Relaxed structures: Ge/Si0.6875Ge0.3125 on Si0.03125Ge0.96875(001)

Each layer is strained to the substrate's lattice, and an alloy is one quasirandom cell.

Bulk Si0.6875Ge0.3125, strained in its (001) plane (10 Ge and 22 Si atoms), relaxed in r2SCAN+rVV10:
32
Lattice="7.9804 0 0 0 7.9804 0 0 0 10.7615" pbc="T T T"
Si 0.029 3.991 0.629
Si 3.96 3.995 0.634
Si 0.004 0 0.664
Ge 3.986 7.976 0.67
Si 6.018 0.003 1.989
Si 1.993 4.012 1.985
Ge 5.986 3.986 1.962
Si 1.961 7.959 2.009
Si 1.965 5.986 3.331
Ge 1.99 1.995 3.353
Ge 5.99 1.968 3.375
Ge 6.017 6.011 3.352
Si 0.005 2.013 4.729
Si 3.986 1.958 4.723
Si 0.03 5.968 4.708
Ge 3.959 6.023 4.702
Si 0.005 3.993 6.027
Ge 3.986 3.966 6.047
Si 3.983 0.023 6.097
Ge 0.008 7.978 6.076
Si 2.017 0.005 7.436
Si 5.964 0.001 7.431
Ge 1.961 3.986 7.43
Ge 6.02 3.99 7.424
Si 1.989 1.969 8.77
Si 5.992 1.974 8.776
Si 1.993 6.012 8.763
Si 5.988 6.008 8.768
Si 0.008 1.98 10.095
Si 3.982 2.012 10.075
Si 0.004 6.001 10.088
Si 3.986 5.968 10.068

A superlattice of the two layers (64 Ge and 32 Si atoms), relaxed in r2SCAN:
96
Lattice="7.9804 0 0 0 7.9804 0 0 0 33.112" pbc="T T T"
Ge 3.98 0.023 0.709
Ge 0.006 3.994 0.69
Ge 3.986 3.97 0.701
Ge 0.011 7.978 0.686
Ge 1.989 0.005 2.127
Ge 5.992 -0.001 2.107
Ge 1.994 3.987 2.12
Ge 5.988 3.992 2.109
Ge 1.992 1.997 3.538
Ge 5.989 1.996 3.525
Ge 1.995 5.985 3.531
Ge 5.986 5.986 3.527
Ge 3.993 1.996 4.943
Ge 7.979 1.995 4.949
Ge 0 5.986 4.945
Ge 3.991 5.985 4.944
Ge 3.991 0 6.358
Ge 7.979 -0.001 6.361
Ge 3.992 3.991 6.359
Ge 7.979 3.992 6.361
Ge 1.996 0 7.774
Ge 5.985 0 7.775
Ge 1.996 3.991 7.774
Ge 5.985 3.991 7.775
Ge 1.996 1.995 9.189
Ge 5.985 1.995 9.188
Ge 1.996 5.986 9.19
Ge 5.985 5.986 9.189
Ge 3.991 1.995 10.605
Ge 7.979 1.994 10.602
Ge 3.992 5.986 10.605
Ge 7.979 5.987 10.603
Ge 3.992 0 12.02
Ge 7.978 0.001 12.019
Ge 3.991 3.99 12.02
Ge 7.98 3.99 12.015
Ge 1.994 0 13.428
Ge 5.986 0.001 13.44
Ge 1.992 3.99 13.428
Ge 5.988 3.989 13.433
Ge 1.992 1.994 14.837
Ge 1.99 5.986 14.839
Ge 5.99 5.98 14.85
Ge 5.988 2 14.857
Ge 0.01 1.995 16.273
Ge 3.979 2.015 16.261
Ge 0.004 5.985 16.273
Ge 3.985 5.964 16.252
Si 0.005 0.001 17.637
Si 0.029 3.989 17.63
Si 3.959 3.994 17.631
Ge 3.984 7.975 17.659
Ge 5.984 3.985 18.95
Si 6.023 0.003 18.965
Si 1.994 4.011 18.972
Si 1.956 7.959 18.986
Ge 1.989 1.992 20.334
Si 1.963 5.987 20.31
Ge 6.018 6.012 20.331
Ge 5.991 1.965 20.356
Si 0.005 2.011 21.708
Si 3.986 1.956 21.701
Si 0.029 5.969 21.686
Ge 3.96 6.024 21.679
Si 0.005 3.992 23.004
Ge 3.987 3.966 23.022
Si 3.983 0.022 23.075
Ge 0.009 7.977 23.055
Si 2.018 0.004 24.412
Si 5.964 0.001 24.407
Ge 1.962 3.986 24.404
Ge 6.019 3.99 24.398
Si 1.989 1.968 25.743
Si 5.991 1.973 25.748
Si 1.993 6.012 25.736
Si 5.987 6.008 25.74
Si 3.982 2.012 27.045
Si 3.986 5.968 27.038
Si 0.008 1.978 27.064
Si 0.004 6.002 27.056
Si 0.004 -0.001 28.396
Si 0.028 3.991 28.351
Si 3.96 3.994 28.362
Ge 3.986 7.976 28.4
Si 6.016 0.004 29.721
Si 1.99 4.011 29.704
Ge 5.989 3.985 29.684
Si 1.963 7.959 29.74
Ge 1.989 2.001 31.078
Ge 5.992 1.974 31.103
Si 1.962 5.979 31.054
Ge 6.02 6.004 31.076
Si 3.985 1.991 32.444
Si 0.031 5.981 32.432
Ge 3.959 5.991 32.419
Si 0.006 2 32.454
